Relaxed structures from a DFT study of an O vacancy near the interface of Al2O3 on 4H-SiC(0001)

They can include metastable forms and reference structures, such as a clean host or a free molecule. Learned potentials proposed many of the starting structures, and made any amorphous part.

A periodic cell (Al50C75H4O80Si75, charge +1, net moment 1 μB), relaxed in HSE06:
284
Lattice="11.0974 0 0 -0.4268 11.0892 0 0.2194 0.2714 24.2736" pbc="T T T"
C 8.158 0.798 0.121
C 10.31 3.092 0.226
C 7.299 3.752 0.211
C 4.271 4.456 0.193
C 6.467 6.667 0.205
C 0.433 8.232 0.182
C 5.565 9.632 0.181
C 0.04 0.105 0.303
C 5.159 1.531 0.322
C 3.423 7.527 0.287
C 8.657 8.918 0.264
C 2.568 10.507 0.314
C 2.2 2.36 0.377
C 1.272 5.252 0.377
C 9.45 5.989 0.42
Si 6.467 0.273 0.812
Si 8.59 2.526 0.796
Si 4.733 6.202 0.779
Si 6.878 8.406 0.8
Si 0.445 1.856 0.893
Si 5.597 3.282 0.857
Si 7.717 5.46 0.897
Si 1.689 7.029 0.871
Si 3.916 9.219 0.927
Si 0.849 9.916 0.907
Si 8.982 10.688 0.866
Si 3.479 1.104 1.004
Si 2.622 4.074 1.015
Si 9.901 7.711 0.985
Si 10.69 4.751 1.064
C 6.456 0.306 2.726
C 8.588 2.53 2.723
C 4.726 6.24 2.708
C 6.893 8.447 2.714
C 3.461 1.077 2.839
C 0.48 1.817 2.782
C 5.592 3.282 2.755
C 7.721 5.483 2.781
C 1.74 6.984 2.772
C 9.875 7.717 2.837
C 3.878 9.221 2.788
C 0.903 9.936 2.785
C 9.01 10.678 2.758
C 2.606 4.042 2.855
C 10.706 4.753 2.889
Si 1.744 0.573 3.426
Si 9.857 1.314 3.398
Si 6.882 2.039 3.369
Si 3.903 2.807 3.446
Si 8.983 4.245 3.433
Si 6.009 5.009 3.392
Si 3.037 5.775 3.421
Si 8.151 7.214 3.406
Si 5.177 7.959 3.367
Si 2.175 8.703 3.421
Si 10.286 9.451 3.424
Si 7.304 10.172 3.381
Si 4.334 10.927 3.423
Si 0.899 3.524 3.468
Si 0.051 6.49 3.464
C 1.753 0.567 5.308
C 9.863 1.312 5.294
C 6.875 2.04 5.274
C 3.896 2.792 5.322
C 0.905 3.521 5.338
C 8.998 4.255 5.316
C 6.014 5.009 5.286
C 3.038 5.756 5.309
C 0.052 6.484 5.335
C 8.152 7.221 5.295
C 5.17 7.96 5.271
C 2.182 8.698 5.307
C 10.291 9.449 5.306
C 7.303 10.173 5.277
C 4.32 10.919 5.303
Si 6.455 0.316 5.916
Si 3.464 1.061 5.929
Si 0.473 1.795 5.939
Si 8.573 2.533 5.928
Si 5.609 3.283 5.922
Si 2.615 4.026 5.942
Si 10.713 4.753 5.945
Si 7.723 5.497 5.925
Si 4.746 6.242 5.926
Si 1.758 6.976 5.948
Si 9.86 7.72 5.929
Si 6.873 8.452 5.918
Si 3.894 9.191 5.925
Si 0.903 9.929 5.933
Si 9.005 10.676 5.919
C 6.447 0.31 7.799
C 3.465 1.059 7.808
C 0.481 1.79 7.818
C 8.571 2.532 7.814
C 5.613 3.284 7.807
C 2.616 4.018 7.824
C 10.716 4.749 7.824
C 7.735 5.501 7.805
C 4.748 6.238 7.812
C 1.759 6.963 7.829
C 9.863 7.72 7.803
C 6.87 8.451 7.803
C 3.89 9.189 7.816
C 0.909 9.919 7.813
C 9.006 10.674 7.802
Si 8.141 0.803 8.439
Si 5.178 1.554 8.423
Si 2.193 2.29 8.445
Si 10.283 3.015 8.432
Si 4.329 4.51 8.44
Si 9.439 5.999 8.443
Si 0.474 8.192 8.447
Si 8.576 8.946 8.435
Si 2.612 10.427 8.448
Si 10.723 11.146 8.431
Si 7.314 3.792 8.457
Si 1.328 5.237 8.46
Si 6.459 6.724 8.453
Si 3.466 7.464 8.452
Si 5.597 9.677 8.458
C 8.121 0.794 10.336
C 5.179 1.564 10.294
C 10.273 2.997 10.309
C 4.332 4.5 10.335
C 9.458 6.011 10.315
C 6.466 6.718 10.335
C 3.457 7.456 10.347
C 0.484 8.177 10.339
C 8.572 8.949 10.31
C 10.73 11.129 10.311
C 2.2 2.292 10.354
C 7.327 3.81 10.374
C 1.327 5.214 10.366
C 5.587 9.669 10.365
C 2.612 10.437 10.35
Si 3.491 1.077 10.95
Si 0.475 1.774 10.894
Si 8.562 2.514 10.895
Si 5.627 3.277 10.918
Si 2.629 4.014 10.941
Si 10.686 4.732 10.941
Si 4.765 6.233 10.94
Si 9.858 7.734 10.947
Si 3.878 9.178 10.949
Si 0.91 9.896 10.941
Si 9.002 10.665 10.898
Si 6.407 0.309 10.975
Si 7.785 5.558 11.031
Si 1.753 6.932 10.955
Si 6.875 8.434 10.993
H 0.493 1.727 12.37
H 4.734 6.207 12.431
O 10.567 4.642 12.524
O 9.092 10.734 12.535
O 6.188 0.373 12.612
O 3.636 1.164 12.63
O 8.462 2.444 12.563
O 5.624 3.188 12.593
O 2.791 4.018 12.624
O 1.838 6.883 12.616
O 9.749 7.904 12.6
O 6.912 8.304 12.592
O 3.752 9.27 12.605
O 0.9 9.704 12.587
O 7.985 5.733 12.658
Al 4.041 2.897 13.543
Al 8.113 7.425 13.534
Al 4.251 10.849 13.469
Al 2.035 8.483 13.631
Al 6.912 2.332 13.732
Al 9.375 4.046 13.662
Al 10.165 9.432 13.656
Al 9.576 1.023 13.755
Al 2.563 5.393 13.924
O 10.342 2.584 14.172
O 10.477 11.093 14.427
O 7.968 1.011 14.602
O 5.134 1.926 14.636
O 7.745 3.748 14.579
O 8.706 8.899 14.601
O 2.736 10.129 14.603
O 3.935 4.36 14.731
O 2.891 7.051 14.706
O 0.493 8.757 14.726
O 2.035 1.623 14.91
Al 1.096 11.005 14.857
O 1.281 4.511 14.969
Al 0.729 2.759 15.077
O 9.78 5.178 15.056
O 7.658 6.807 15.237
O 5.146 10.481 15.154
Al 7.982 5.117 15.695
Al 6.699 11.173 15.784
Al 0.15 5.45 15.973
Al 3.826 9.585 16.049
Al 4.741 1.311 16.237
Al 8.169 8.368 16.196
Al 4.437 4.33 16.412
Al 2.849 7.122 16.456
Al 0.387 8.594 16.516
O 0.97 6.863 16.601
O 0.616 10.614 16.62
O 11.019 2.356 16.686
O 6.211 4.343 16.763
O 4.535 7.992 16.808
O 2.3 8.828 16.81
O 6.397 1.357 16.9
O 7.384 9.997 16.899
O 4.033 2.706 17.142
O 9.736 8.463 17.115
O 3.502 11.049 17.088
O 8.878 5.023 17.315
O 3.255 5.498 17.257
Al 0.277 0.871 17.562
Al 6.851 2.925 17.682
O 0.344 4.697 17.657
O 7.313 7.445 17.711
Al 10.046 3.535 17.758
Al 1.949 10.322 17.879
O 8.532 2.594 18.075
Al 5.642 7.766 18.17
O 1.877 0.954 18.448
Al 1.898 5.129 18.396
Al 8.614 6.42 18.351
O 9.673 11.216 18.544
Al 3.261 2.045 18.581
O 0.583 9.07 18.655
Al 7.165 10.294 18.686
Al 9.897 9.016 18.899
O 5.606 9.439 18.92
O 2.355 3.506 19.191
O 10.601 2.63 19.282
O 2.854 9.63 19.293
Al 9.145 1.444 19.392
O 6.138 3.44 19.351
O 9.81 7.2 19.385
O 7.366 0.79 19.545
O 4.562 1.117 19.546
O 5.306 6.461 19.483
O 8.271 9.331 19.639
O 1.786 6.454 19.685
Al 4.34 10.411 19.66
O 8.078 5.509 19.767
Al 1.727 8.307 19.787
Al 6.419 5.106 19.943
Al 0.98 2.865 20.14
Al 5.899 2.052 20.457
Al 9.389 6.284 20.914
Al 4.316 6.969 20.98
O 1.488 1.4 21.073
O 10.314 9.674 21.074
O 9.574 1.117 21.206
O 0.674 4.216 21.204
Al 8.539 9.195 21.44
O 4.413 10.165 21.429
Al 11.119 0.299 21.531
Al 1.489 5.832 21.473
O 1.546 8.853 21.486
O 4.396 2.604 21.601
O 3.39 5.528 21.622
O 10.995 6.848 21.698
O 8.248 7.404 21.698
O 7.173 2.322 21.792
O 6.413 5.117 21.778
O 5.673 7.841 21.8
O 9.224 4.697 22.005
O 7.219 10.329 21.957
Al 2.952 1.548 22.137
Al 2.954 9.488 22.268
Al 8.211 0.918 22.388
Al 7.638 3.947 22.52
Al 6.841 6.767 22.543
Al -0.015 8.532 22.497
Al 5.718 9.531 22.499
Al 3.958 4.125 22.636
Al 10.814 4.249 22.753
O 3.567 8.134 23.145
O 9.33 9.142 23.144
O 2.715 11.078 23.068
O 0.392 0.351 23.167
O 2.594 2.895 23.2
O 1.194 5.31 23.239
H 5.348 1.803 23.503
H 9.719 6.306 23.605

A periodic cell (Al50C75H4O80Si75), relaxed in HSE06:
284
Lattice="11.0974 0 0 -0.4268 11.0892 0 0.2194 0.2714 24.2736" pbc="T T T"
C 8.155 0.795 0.119
C 10.306 3.087 0.232
C 7.294 3.747 0.213
C 4.263 4.453 0.189
C 6.455 6.664 0.199
C 0.422 8.222 0.193
C 5.565 9.631 0.184
C 0.038 0.096 0.296
C 5.155 1.526 0.324
C 3.414 7.535 0.295
C 8.655 8.912 0.258
C 2.567 10.501 0.301
C 2.197 2.354 0.376
C 1.268 5.246 0.375
C 9.442 5.984 0.424
Si 6.465 0.269 0.807
Si 8.586 2.522 0.793
Si 5.589 3.28 0.85
Si 4.722 6.203 0.772
Si 6.873 8.402 0.791
Si 0.442 1.849 0.888
Si 7.708 5.458 0.887
Si 1.683 7.026 0.867
Si 3.909 9.222 0.922
Si 0.851 9.907 0.895
Si 8.98 10.682 0.857
Si 3.474 1.095 0.998
Si 2.618 4.069 1.01
Si 9.897 7.706 0.983
Si 10.686 4.747 1.06
C 6.454 0.304 2.726
C 8.584 2.526 2.725
C 4.721 6.237 2.709
C 6.89 8.443 2.712
C 3.459 1.072 2.838
C 0.477 1.811 2.781
C 5.588 3.278 2.754
C 7.715 5.48 2.779
C 1.737 6.978 2.774
C 9.87 7.713 2.84
C 3.877 9.219 2.79
C 0.901 9.932 2.782
C 9.008 10.673 2.756
C 2.603 4.037 2.854
C 10.702 4.749 2.889
Si 1.742 0.567 3.422
Si 9.854 1.309 3.394
Si 6.878 2.035 3.366
Si 3.899 2.802 3.441
Si 8.979 4.242 3.429
Si 6.004 5.006 3.387
Si 3.033 5.77 3.417
Si 8.147 7.21 3.402
Si 5.173 7.957 3.362
Si 2.174 8.7 3.416
Si 10.285 9.447 3.418
Si 7.302 10.168 3.376
Si 4.332 10.923 3.42
Si 0.896 3.519 3.463
Si 0.048 6.487 3.461
C 1.75 0.563 5.308
C 9.861 1.308 5.293
C 6.873 2.037 5.274
C 3.893 2.788 5.321
C 0.903 3.517 5.337
C 8.996 4.252 5.315
C 6.011 5.005 5.285
C 3.035 5.752 5.309
C 0.05 6.48 5.335
C 8.149 7.217 5.295
C 5.168 7.957 5.271
C 2.18 8.695 5.307
C 10.29 9.446 5.304
C 7.301 10.169 5.276
C 4.319 10.916 5.304
Si 6.453 0.312 5.914
Si 3.462 1.057 5.927
Si 0.471 1.79 5.937
Si 8.571 2.529 5.925
Si 5.606 3.279 5.919
Si 2.612 4.022 5.939
Si 10.71 4.75 5.942
Si 7.72 5.494 5.922
Si 4.743 6.239 5.924
Si 1.756 6.972 5.946
Si 9.858 7.717 5.926
Si 6.871 8.449 5.916
Si 3.892 9.187 5.922
Si 0.901 9.925 5.931
Si 9.004 10.672 5.917
C 6.446 0.307 7.799
C 3.463 1.055 7.808
C 0.479 1.786 7.818
C 8.57 2.529 7.813
C 5.612 3.28 7.806
C 2.615 4.014 7.823
C 10.715 4.746 7.824
C 7.733 5.498 7.803
C 4.747 6.235 7.812
C 1.758 6.96 7.828
C 9.862 7.717 7.802
C 6.869 8.448 7.803
C 3.889 9.186 7.816
C 0.908 9.915 7.813
C 9.005 10.67 7.802
Si 8.14 0.8 8.439
Si 5.177 1.551 8.422
Si 2.192 2.287 8.445
Si 10.282 3.012 8.432
Si 4.328 4.507 8.438
Si 9.438 5.997 8.442
Si 0.472 8.188 8.447
Si 8.575 8.943 8.435
Si 2.61 10.424 8.449
Si 10.722 11.142 8.432
Si 7.313 3.789 8.455
Si 1.327 5.234 8.46
Si 6.458 6.722 8.452
Si 3.464 7.461 8.453
Si 5.596 9.674 8.458
C 8.121 0.791 10.336
C 5.179 1.561 10.293
C 10.272 2.993 10.309
C 4.332 4.498 10.332
C 9.457 6.009 10.313
C 6.465 6.717 10.334
C 3.456 7.454 10.347
C 0.483 8.173 10.338
C 8.573 8.947 10.312
C 10.73 11.125 10.313
C 2.2 2.289 10.353
C 7.326 3.808 10.371
C 1.326 5.212 10.367
C 5.588 9.666 10.364
C 2.611 10.434 10.353
Si 0.475 1.77 10.895
Si 8.56 2.512 10.896
Si 5.627 3.275 10.917
Si 2.63 4.011 10.942
Si 10.683 4.73 10.941
Si 4.764 6.231 10.939
Si 0.909 9.89 10.947
Si 9.002 10.663 10.903
Si 6.406 0.305 10.976
Si 3.491 1.075 10.953
Si 7.784 5.557 11.031
Si 1.752 6.93 10.96
Si 9.858 7.731 10.951
Si 6.877 8.432 10.996
Si 3.879 9.177 10.952
H 0.5 1.725 12.37
H 4.736 6.205 12.429
O 10.558 4.643 12.521
O 9.092 10.732 12.538
O 6.186 0.366 12.609
O 3.637 1.164 12.63
O 8.453 2.445 12.56
O 5.625 3.189 12.589
O 2.795 4.016 12.622
O 1.838 6.884 12.62
O 9.756 7.899 12.603
O 6.92 8.305 12.594
O 3.76 9.268 12.605
O 0.897 9.689 12.59
O 7.98 5.736 12.654
Al 4.045 2.899 13.543
Al 8.116 7.424 13.548
Al 4.254 10.845 13.482
Al 6.914 2.333 13.739
Al 9.375 4.043 13.669
Al 2.041 8.479 13.654
Al 10.181 9.42 13.675
Al 9.578 1.012 13.765
Al 2.567 5.39 13.934
O 10.345 2.577 14.155
O 10.48 11.086 14.432
O 7.968 1.009 14.601
O 5.139 1.924 14.627
O 7.746 3.75 14.577
O 8.727 8.884 14.614
O 2.742 10.123 14.603
O 3.942 4.361 14.727
O 2.898 7.05 14.709
O 0.509 8.773 14.756
O 2.027 1.611 14.914
Al 1.094 10.987 14.889
O 1.28 4.503 14.95
Al 0.723 2.749 15.08
O 9.779 5.171 15.056
O 7.662 6.803 15.238
O 5.154 10.479 15.155
Al 7.973 5.115 15.709
Al 6.702 11.176 15.795
Al 0.156 5.449 15.963
Al 3.832 9.596 16.069
Al 4.743 1.328 16.238
Al 8.192 8.367 16.223
Al 4.441 4.345 16.415
Al 2.86 7.127 16.467
O 0.984 6.858 16.584
Al 0.406 8.587 16.573
O 0.605 10.607 16.644
O 10.989 2.343 16.667
O 6.22 4.345 16.753
O 4.55 7.997 16.8
O 2.322 8.836 16.832
O 6.4 1.368 16.895
O 7.41 10.003 16.89
O 4.037 2.724 17.131
O 3.484 11.079 17.063
O 3.252 5.496 17.25
O 9.757 8.452 17.154
O 8.875 5.03 17.319
Al 0.26 0.879 17.569
O 0.346 4.673 17.613
Al 6.846 2.933 17.699
O 7.318 7.447 17.706
Al 10.04 3.537 17.751
Al 1.936 10.342 17.91
O 8.527 2.604 18.078
Al 5.645 7.775 18.18
O 1.858 0.995 18.429
Al 1.88 5.117 18.392
Al 8.605 6.416 18.372
Al 3.263 2.055 18.57
O 9.667 11.233 18.556
O 0.653 9.01 18.685
Al 7.208 10.286 18.683
O 5.619 9.467 18.893
Al 9.964 8.959 18.98
O 2.355 3.501 19.184
O 10.603 2.641 19.272
O 2.836 9.817 19.339
Al 9.147 1.453 19.398
O 6.135 3.457 19.357
O 9.814 7.161 19.41
O 7.395 0.778 19.54
O 4.592 1.165 19.516
O 5.321 6.471 19.463
O 8.278 9.285 19.627
O 1.682 6.37 19.665
Al 4.383 10.46 19.661
O 8.068 5.498 19.782
Al 1.942 8.29 19.848
Al 6.399 5.128 19.959
Al 0.988 2.844 20.134
Al 5.875 2.087 20.479
Al 9.387 6.267 20.938
Al 4.196 7.087 20.884
O 10.268 9.659 21.039
O 1.497 1.378 21.068
O 9.593 1.128 21.212
O 0.677 4.173 21.221
Al 1.492 5.809 21.439
Al 8.522 9.171 21.433
O 4.464 10.258 21.434
Al 11.131 0.269 21.514
O 1.472 8.97 21.5
O 4.393 2.602 21.608
O 3.383 5.527 21.602
O 10.99 6.834 21.73
O 8.23 7.384 21.712
O 7.175 2.322 21.793
O 6.409 5.105 21.791
O 5.648 7.865 21.781
O 9.229 4.68 22.015
O 7.235 10.327 21.963
Al 2.957 1.519 22.141
Al 2.986 9.455 22.172
Al 8.222 0.917 22.376
Al 7.637 3.95 22.519
Al 6.787 6.772 22.522
Al -0.008 8.527 22.491
Al 5.722 9.541 22.493
Al 3.941 4.144 22.615
Al 10.824 4.23 22.751
O 9.333 9.133 23.14
O 2.736 11.044 23.066
O 0.387 0.339 23.159
O 2.597 2.873 23.201
O 1.2 5.287 23.241
O 3.562 8.167 23.168
H 5.342 1.798 23.504
H 9.718 6.305 23.61
